Relaxed structures: P63/mmc Li3P(0001) on P63/mmc Sc2O2S(0001)

3 cells of Li3P(0001) on 4 of Sc2O2S(0001), with [01-10] along [11-20]; the film is strained by −3.5% and −3.5% in the plane and −0.5% along its normal. The learned potential PET-MAD placed the film on the substrate, for up to three pairs of terminations. DFT then relaxed up to 6 Å on each side of the interface, with the rest of the substrate held and the rest of the film rigid, and the same atoms of each slab alone.

The interface (54 Li, 24 O, 18 P, 12 S and 24 Sc atoms), relaxed in r2SCAN+rVV10:
132
Lattice="7.0548 0 0 -3.5274 6.1096 0 0 0 53.76" pbc="T T F"
O -0.003 2.038 6.82
O 3.525 2.038 6.82
O -1.766 5.092 6.82
O 1.761 5.092 6.82
Sc 1.759 1.018 7.397
Sc 5.287 1.018 7.397
Sc -0.004 4.072 7.397
Sc 3.523 4.072 7.397
S 1.76 3.054 9.18
S 5.287 3.054 9.18
S -0.004 6.109 9.18
S 3.523 6.109 9.18
Sc 1.76 1.016 10.968
Sc 5.288 1.016 10.968
Sc -0.003 4.071 10.968
Sc 3.524 4.071 10.968
O -0.004 2.036 11.484
O 3.523 2.036 11.484
O -1.768 5.091 11.484
O 1.76 5.091 11.484
O 1.764 1.018 13.115
O 5.291 1.018 13.115
O 0 4.073 13.115
O 3.527 4.073 13.115
Sc 0 2.036 13.638
Sc 3.527 2.036 13.638
Sc -1.764 5.091 13.638
Sc 1.764 5.091 13.638
S 0 0 15.431
S 3.527 0 15.431
S -1.764 3.055 15.431
S 1.764 3.055 15.431
Sc 0 2.036 17.223
Sc 3.527 2.036 17.223
Sc -1.764 5.091 17.223
Sc 1.764 5.091 17.223
O 1.764 1.018 17.747
O 5.291 1.018 17.747
O 0 4.073 17.747
O 3.527 4.073 17.747
O 0.001 2.039 19.375
O 3.53 2.034 19.375
O -1.766 5.09 19.375
O 1.764 5.091 19.373
Sc 1.764 1.018 19.884
Sc 5.296 1.019 19.895
Sc -0.002 4.076 19.895
Sc 3.526 4.069 19.895
S 7.043 0.002 21.68
S -1.763 3.055 21.715
S 1.773 3.064 21.679
S 0.004 6.096 21.679
Sc 1.765 1.018 23.392
Sc 5.415 1.014 23.515
Sc 3.464 3.968 23.516
Sc -0.057 4.181 23.515
O 3.595 1.858 24.024
O 0.122 2.183 24.023
O -1.95 5.123 24.023
O 1.765 5.091 24.067
Li 3.783 1.246 25.889
Li 0.562 2.652 25.889
Li -2.573 5.271 25.888
Li 1.765 5.091 26.137
P 6.432 0.947 27.011
P 2.9 3.123 27.012
P -0.507 5.095 27.014
Li -1.761 3.054 27.219
Li 1.766 1.019 27.528
Li 4.329 0.705 28.258
Li 0.761 3.401 28.259
Li 3.743 5.066 28.258
Li -0.526 1.136 29.554
Li 3.014 2.948 29.555
Li -0.714 5.085 29.556
Li 1.768 5.093 30.743
P 4.119 1.013 30.802
P 0.598 3.06 30.802
P -2.942 5.096 30.802
Li 1.767 1.02 30.906
Li -1.76 3.056 30.87
Li -0.584 1.02 32.05
Li 2.943 3.056 32.05
Li -0.584 5.093 32.05
Li 4.118 1.02 33.326
Li 0.591 3.056 33.326
Li -2.937 5.093 33.326
P -0.583 1.022 34.562
Li 1.768 1.021 34.562
Li -1.76 3.058 34.562
P 2.945 3.058 34.562
P -0.583 5.095 34.562
Li 1.768 5.094 34.562
Li 4.119 1.02 35.798
Li 0.592 3.057 35.798
Li -2.935 5.093 35.798
Li -0.584 1.02 37.075
Li 2.944 3.056 37.075
Li -0.584 5.093 37.075
Li 1.769 1.02 38.309
P 4.119 1.019 38.311
Li -1.759 3.057 38.309
P 0.592 3.056 38.311
P -2.935 5.092 38.311
Li 1.769 5.093 38.309
Li -0.584 1.02 39.547
Li 2.943 3.056 39.547
Li -0.584 5.093 39.547
Li 4.118 1.02 40.823
Li 0.591 3.056 40.823
Li -2.937 5.093 40.823
P -0.583 1.022 42.059
Li 1.768 1.021 42.059
Li -1.76 3.058 42.059
P 2.945 3.058 42.059
P -0.583 5.095 42.059
Li 1.768 5.094 42.059
Li 4.12 1.02 43.288
Li 0.593 3.057 43.288
Li -2.934 5.093 43.288
Li -0.582 1.019 44.548
Li 2.945 3.056 44.548
Li -0.582 5.093 44.548
Li 1.768 1.02 45.694
Li -1.759 3.056 45.694
Li 1.768 5.093 45.694
P 4.117 1.018 45.814
P 0.59 3.054 45.814
P -2.938 5.091 45.814
Li -0.585 1.019 46.963
Li 2.942 3.056 46.963
Li -0.585 5.092 46.963

The strained slab of P63/mmc Li3P(0001) alone (54 Li and 18 P atoms), relaxed in r2SCAN+rVV10:
72
Lattice="7.0548 0 0 -3.5274 6.1096 0 0 0 34.56" pbc="T T F"
Li 4.117 1.022 6.698
Li 0.59 3.057 6.697
Li -2.936 5.094 6.698
P -0.585 1.021 7.837
P 2.942 3.058 7.837
P -0.585 5.094 7.837
Li 1.766 1.021 7.933
Li -1.761 3.058 7.932
Li 1.766 5.094 7.928
Li 4.119 1.02 9.123
Li 0.591 3.059 9.123
Li -2.938 5.094 9.123
Li -0.585 1.022 10.398
Li 2.943 3.057 10.398
Li -0.586 5.094 10.398
Li 1.766 1.021 11.645
P 4.118 1.021 11.643
Li -1.761 3.058 11.646
P 0.59 3.058 11.643
P -2.937 5.094 11.643
Li 1.766 5.094 11.643
Li -0.585 1.021 12.886
Li 2.942 3.058 12.886
Li -0.585 5.094 12.886
Li 4.117 1.021 14.162
Li 0.59 3.058 14.162
Li -2.937 5.094 14.162
P -0.583 1.023 15.399
Li 1.767 1.022 15.398
Li -1.761 3.059 15.398
P 2.944 3.06 15.399
P -0.583 5.096 15.399
Li 1.767 5.096 15.398
Li 4.118 1.022 16.634
Li 0.591 3.058 16.634
Li -2.936 5.095 16.634
Li -0.585 1.021 17.911
Li 2.943 3.058 17.911
Li -0.584 5.094 17.911
Li 1.768 1.022 19.146
P 4.119 1.021 19.147
Li -1.76 3.058 19.146
P 0.591 3.057 19.147
P -2.936 5.094 19.147
Li 1.768 5.095 19.146
Li -0.585 1.021 20.383
Li 2.942 3.058 20.383
Li -0.585 5.094 20.383
Li 4.117 1.021 21.659
Li 0.59 3.058 21.659
Li -2.937 5.094 21.659
P -0.583 1.023 22.895
Li 1.767 1.022 22.895
Li -1.761 3.059 22.895
P 2.944 3.06 22.895
P -0.583 5.096 22.895
Li 1.767 5.096 22.895
Li 4.12 1.022 24.124
Li 0.592 3.058 24.124
Li -2.935 5.095 24.124
Li -0.583 1.021 25.384
Li 2.944 3.058 25.384
Li -0.583 5.094 25.384
Li 1.768 1.021 26.53
Li -1.76 3.058 26.53
Li 1.768 5.094 26.53
P 4.116 1.019 26.65
P 0.589 3.055 26.65
P -2.938 5.092 26.65
Li -0.586 1.021 27.799
Li 2.942 3.057 27.799
Li -0.586 5.094 27.799
